Relaxed structures from a DFT study of these cases:
- Ni in place of one Si atom 0.6 Å below the Ni-terminated δ-Ni2Si(100) surface; axes b < a < c
- Ni in place of one Si atom 3.1 Å below the Ni-terminated δ-Ni2Si(100) surface; axes b < a < c
- Ni in place of one Si atom 3.5 Å below the Ni-terminated δ-Ni2Si(100) surface; axes b < a < c

They can include metastable forms, forms that only their symmetry keeps from distorting, and reference structures, such as a clean host or a free molecule. Many lattices were held, and may come from another functional. Learned potentials proposed many of the starting structures, and made any amorphous part.

A slab (41 Ni and 19 Si atoms), relaxed in rev-vdW-DF2 with the first 24 atoms held:
60
Lattice="7.9554 0 0 -3.4654 6.5672 0 0 0 25.6" pbc="T T F"
Ni 0.833 1.489 5.5
Ni -0.9 4.773 5.5
Ni 3.056 2.662 6.145
Ni 1.323 5.945 6.145
Si 6.811 0.446 6.372
Si 5.078 3.729 6.372
Si 2.833 0.446 6.732
Si 1.101 3.729 6.732
Ni -0.922 2.662 6.958
Ni -2.655 5.945 6.958
Ni 4.811 1.489 7.603
Ni 3.078 4.773 7.603
Ni 1.412 1.794 8.006
Ni -0.321 5.078 8.006
Ni 7.145 0.622 8.652
Ni 5.412 3.905 8.652
Si 3.39 2.838 8.878
Si 1.657 6.122 8.878
Si -0.588 2.838 9.238
Si -2.321 6.122 9.238
Ni 3.167 0.622 9.464
Ni 1.434 3.905 9.464
Ni 5.39 1.794 10.109
Ni 3.657 5.078 10.109
Ni 0.826 1.485 10.532
Ni -0.9 4.773 10.527
Ni 1.323 5.946 11.121
Ni 3.057 2.663 11.155
Si 6.813 0.447 11.396
Si 5.087 3.734 11.351
Si 2.833 0.445 11.754
Si 1.1 3.73 11.754
Ni -0.909 2.665 12.013
Ni -2.645 5.955 12.013
Ni 4.816 1.451 12.584
Ni 3.049 4.8 12.584
Ni 1.388 1.782 13.039
Ni -0.299 5.09 13.027
Ni 5.448 3.926 13.573
Ni 7.137 0.619 13.672
Si 3.394 2.842 13.844
Si 1.688 6.139 13.988
Si -0.626 2.805 14.343
Si -2.37 6.112 14.343
Ni 3.14 0.614 14.455
Ni 1.411 3.89 14.455
Ni 5.275 1.912 15.028
Ni 3.687 4.921 15.027
Ni -0.861 4.795 15.537
Ni 0.915 1.534 15.597
Ni 3.027 2.65 16.119
Ni 6.75 0.416 16.235
Ni 1.21 5.888 16.17
Ni -0.964 2.666 16.738
Ni -2.677 5.912 16.737
Si 2.781 0.454 16.801
Si 1.077 3.685 16.802
Si 4.979 3.679 16.761
Ni 4.808 1.429 17.359
Ni 3.025 4.809 17.359

A slab (41 Ni and 19 Si atoms), relaxed in rev-vdW-DF2 with the first 24 atoms held:
60
Lattice="7.9554 0 0 -3.4654 6.5672 0 0 0 25.6" pbc="T T F"
Ni 0.833 1.489 5.5
Ni -0.9 4.773 5.5
Ni 3.056 2.662 6.145
Ni 1.323 5.945 6.145
Si 6.811 0.446 6.372
Si 5.078 3.729 6.372
Si 2.833 0.446 6.732
Si 1.101 3.729 6.732
Ni -0.922 2.662 6.958
Ni -2.655 5.945 6.958
Ni 4.811 1.489 7.603
Ni 3.078 4.773 7.603
Ni 1.412 1.794 8.006
Ni -0.321 5.078 8.006
Ni 7.145 0.622 8.652
Ni 5.412 3.905 8.652
Si 3.39 2.838 8.878
Si 1.657 6.122 8.878
Si -0.588 2.838 9.238
Si -2.321 6.122 9.238
Ni 3.167 0.622 9.464
Ni 1.434 3.905 9.464
Ni 5.39 1.794 10.109
Ni 3.657 5.078 10.109
Ni 0.839 1.497 10.515
Ni -0.89 4.773 10.515
Ni 3.056 2.649 11.147
Ni 1.312 5.954 11.147
Si 6.823 0.45 11.374
Si 5.088 3.738 11.374
Si 2.817 0.437 11.804
Si 1.106 3.733 11.757
Ni -0.909 2.669 11.982
Ni -2.65 5.948 11.96
Ni 4.838 1.504 12.559
Ni 3.091 4.78 12.561
Ni 1.344 1.788 13.036
Ni -0.365 5.027 13.036
Ni 7.109 0.616 13.625
Ni 5.386 3.88 13.625
Si 3.377 2.848 13.819
Si 1.657 6.107 13.819
Ni 3.18 0.63 14.332
Si -0.666 2.798 14.305
Ni 1.379 3.877 14.418
Ni -2.345 6.11 14.352
Ni 5.328 1.763 15.049
Ni 3.557 5.027 15.018
Ni 0.797 1.544 15.623
Ni -0.876 4.714 15.623
Ni 2.968 2.614 16.036
Ni 1.233 5.903 16.036
Si 2.719 0.387 16.603
Si 6.671 0.364 16.681
Si 1.022 3.689 16.745
Si 4.931 3.662 16.681
Ni -2.756 5.893 16.73
Ni -1.033 2.605 16.805
Ni 4.68 1.422 17.358
Ni 2.975 4.72 17.367

A slab (41 Ni and 19 Si atoms), relaxed in rev-vdW-DF2 with the first 24 atoms held:
60
Lattice="7.9554 0 0 -3.4654 6.5672 0 0 0 25.6" pbc="T T F"
Ni 0.833 1.489 5.5
Ni -0.9 4.773 5.5
Ni 3.056 2.662 6.145
Ni 1.323 5.945 6.145
Si 6.811 0.446 6.372
Si 5.078 3.729 6.372
Si 2.833 0.446 6.732
Si 1.101 3.729 6.732
Ni -0.922 2.662 6.958
Ni -2.655 5.945 6.958
Ni 4.811 1.489 7.603
Ni 3.078 4.773 7.603
Ni 1.412 1.794 8.006
Ni -0.321 5.078 8.006
Ni 7.145 0.622 8.652
Ni 5.412 3.905 8.652
Si 3.39 2.838 8.878
Si 1.657 6.122 8.878
Si -0.588 2.838 9.238
Si -2.321 6.122 9.238
Ni 3.167 0.622 9.464
Ni 1.434 3.905 9.464
Ni 5.39 1.794 10.109
Ni 3.657 5.078 10.109
Ni 0.785 1.463 10.527
Ni -0.907 4.769 10.528
Ni 3.009 2.638 11.103
Ni 1.318 5.943 11.13
Si 5.077 3.729 11.375
Si 6.76 0.419 11.532
Si 2.871 0.436 11.81
Si 1.113 3.767 11.811
Ni -0.905 2.658 12.013
Ni -2.648 5.963 12.013
Ni 4.786 1.611 12.546
Ni 3.163 4.686 12.546
Ni 1.363 1.77 13.008
Ni -0.44 5.016 13.037
Ni 5.392 3.897 13.646
Ni 1.615 6.102 13.621
Ni 7.159 0.631 13.773
Si 3.357 2.823 13.896
Si -0.642 2.832 14.335
Si -2.358 6.085 14.335
Ni 3.113 0.608 14.424
Ni 1.391 3.872 14.424
Ni 5.302 1.806 15.031
Ni 3.615 5.002 15.031
Ni 0.905 1.53 15.57
Ni -0.823 4.817 15.573
Ni 1.324 5.95 15.954
Ni 3.016 2.644 16.13
Si 6.749 0.417 16.556
Si 2.85 0.406 16.74
Ni -0.955 2.666 16.729
Si 1.075 3.771 16.74
Ni -2.674 5.922 16.729
Si 4.972 3.677 16.791
Ni 4.808 1.427 17.373
Ni 3.022 4.813 17.374
